Relaxed surfaces of PbZrS3 (Pnma)

Miller indices refer to the conventional cell with roughly a = 7.1 Å, b = 9.7 Å, c = 6.7 Å. A slab's termination, or an adsorbate's site, needn't be the most stable one. Unless it was free, the lattice is the bulk crystal's, which may come from another functional.

A (010) slab (8 Pb, 24 S and 8 Zr atoms), relaxed in r2SCAN+rVV10 with the first 20 atoms held:
40
Lattice="6.7257 0 0 0 7.0788 0 0 0 32.5661" pbc="T T F"
S 0.736 0.151 12.371
Pb 6.586 3.038 12.371
S 2.627 3.69 12.371
Pb 3.502 6.577 12.371
S 4.631 1.374 14.287
S 5.458 4.913 14.287
Zr 0 0 14.806
Zr 3.363 3.539 14.806
S 1.268 2.166 15.325
S 2.095 5.705 15.325
Pb 3.224 0.502 17.241
S 4.099 3.388 17.241
Pb 0.139 4.041 17.241
S 5.99 6.928 17.241
S 1.268 2.166 19.157
S 2.095 5.705 19.157
Zr 0 0 19.676
Zr 3.363 3.539 19.676
S 4.631 1.374 20.195
S 5.458 4.913 20.195
S 3.881 3.444 7.416
S 6.208 6.984 7.416
Pb 3.605 0.636 7.795
Pb 6.484 4.176 7.795
S 1.221 2.269 9.519
S 2.142 5.808 9.519
Zr 0.031 0.118 9.832
Zr 3.332 3.658 9.832
S 4.553 1.348 10.337
S 5.536 4.887 10.337
S 0.792 0.183 22.115
S 2.571 3.723 22.115
Pb 6.439 3.102 22.388
Pb 3.65 6.642 22.388
S 4.717 1.471 24.237
S 5.372 5.011 24.237
Zr 3.149 3.51 24.42
Zr 0.214 7.049 24.42
S 1.222 2.188 25.137
S 2.141 5.728 25.137

A (101) slab (12 Pb, 36 S and 12 Zr atoms), relaxed in r2SCAN+rVV10:
60
Lattice="9.7412 0 0 0 9.7645 0 0 0 29.6814" pbc="T T F"
S 0.586 9.214 7.453
S 4.284 9.214 7.453
Pb 2.435 1.486 7.782
Pb 2.435 7.26 8.202
S 2.435 4.283 9.231
S 5.452 2.289 9.327
S 9.16 2.289 9.327
S 7.306 8.903 9.504
Zr 4.953 9.609 9.765
Zr 9.659 9.609 9.765
Zr 0.079 4.515 10.173
Zr 4.791 4.515 10.173
S 2.435 0.428 10.314
S 7.306 5.075 10.38
S 0.503 7.056 10.378
S 4.368 7.056 10.378
Pb 7.306 2.21 11.873
Pb 7.306 7.443 12.007
S 5.311 0.195 12.413
S 9.3 0.195 12.413
S 0.588 3.886 12.415
S 4.283 3.886 12.415
Pb 2.435 6.545 12.604
Pb 2.435 1.592 12.864
S 5.383 6.817 14.225
S 9.228 6.817 14.225
S 2.435 8.827 14.248
S 7.306 3.729 14.399
Zr 0 4.383 14.841
Zr 4.871 4.383 14.841
Zr 0 9.265 14.841
Zr 4.871 9.265 14.841
S 2.435 5.037 15.283
S 7.306 9.703 15.433
S 0.513 1.949 15.457
S 4.358 1.949 15.457
Pb 7.306 7.174 16.818
Pb 7.306 2.221 17.078
S 5.458 4.88 17.267
S 9.153 4.88 17.267
S 0.441 8.572 17.268
S 4.43 8.572 17.268
Pb 2.435 1.323 17.674
Pb 2.435 6.556 17.808
S 5.373 1.711 19.303
S 9.239 1.711 19.303
S 2.435 3.691 19.302
S 7.306 8.339 19.368
Zr 4.95 4.251 19.508
Zr 9.662 4.251 19.508
Zr 0.082 8.921 19.916
Zr 4.788 8.921 19.916
S 2.435 9.628 20.177
S 0.581 6.477 20.354
S 4.289 6.477 20.354
S 7.306 4.483 20.45
Pb 7.306 1.506 21.479
Pb 7.306 7.28 21.899
S 5.457 9.317 22.228
S 9.155 9.317 22.228

A (100) slab (8 Pb, 24 S and 8 Zr atoms), relaxed in r2SCAN+rVV10:
40
Lattice="6.7257 0 0 0 9.7412 0 0 0 28.3655" pbc="T T F"
S 1.273 5.205 7.589
S 1.273 9.407 7.589
Pb 0.284 2.435 8.277
S 4.127 7.306 8.461
S 2.909 2.435 8.848
Zr 3.165 5.038 9.042
Zr 3.165 9.574 9.042
Pb 0.144 7.306 9.177
S 5.5 0.558 10.149
S 5.5 4.313 10.149
S 2.094 5.391 11.152
S 2.094 9.221 11.152
Pb 3.527 2.435 11.873
S 5.969 7.306 12.226
Zr 6.553 0.023 12.34
Zr 6.553 4.847 12.34
S 0.719 2.435 12.531
Pb 3.277 7.306 13.061
S 4.564 0.509 13.785
S 4.564 4.361 13.785
S 1.201 5.38 14.58
S 1.201 9.232 14.58
Pb 6.64 2.435 15.304
S 4.082 7.306 15.835
Zr 3.19 4.894 16.025
Zr 3.19 9.718 16.025
S 2.606 2.435 16.139
Pb 0.164 7.306 16.492
S 5.457 0.52 17.214
S 5.457 4.35 17.214
S 2.137 5.428 18.216
S 2.137 9.183 18.216
Pb 3.507 2.435 19.189
Zr 6.528 0.167 19.323
Zr 6.528 4.703 19.323
S 6.272 7.306 19.518
S 0.764 2.435 19.904
Pb 3.647 7.306 20.088
S 4.636 0.334 20.777
S 4.636 4.537 20.777

A (001) slab (8 Pb, 24 S and 8 Zr atoms), relaxed in r2SCAN+rVV10:
40
Lattice="7.0788 0 0 0 9.7412 0 0 0 27.6246" pbc="T T F"
S 4.934 5.172 7.532
S 4.934 9.44 7.532
S 0.003 2.435 8.145
Pb 3.448 7.306 8.577
Pb 4.179 2.435 8.727
Zr 6.833 0.048 8.948
Zr 6.833 4.822 8.948
S 0.306 7.306 9.283
S 2.18 0.495 10.001
S 2.18 4.375 10.001
S 5.657 0.559 10.979
S 5.657 4.312 10.979
S 3.735 7.306 11.325
Pb 0.578 2.435 11.978
Zr 3.344 4.881 12.105
Pb 6.598 7.306 12.136
Zr 3.344 9.731 12.105
S 3.383 2.435 12.896
S 1.325 5.436 13.43
S 1.325 9.176 13.43
S 4.864 5.436 14.195
S 4.864 9.176 14.195
S 6.923 2.435 14.729
Zr 6.884 4.881 15.52
Pb 3.058 7.306 15.489
Zr 6.884 9.731 15.52
Pb 4.118 2.435 15.647
S 0.196 7.306 16.299
S 2.118 0.559 16.646
S 2.118 4.312 16.646
S 5.719 0.495 17.624
S 5.719 4.375 17.624
S 3.845 7.306 18.341
Zr 3.293 0.048 18.677
Zr 3.293 4.822 18.677
Pb 0.639 2.435 18.897
Pb 6.988 7.306 19.047
S 3.542 2.435 19.479
S 1.395 5.172 20.092
S 1.395 9.44 20.092
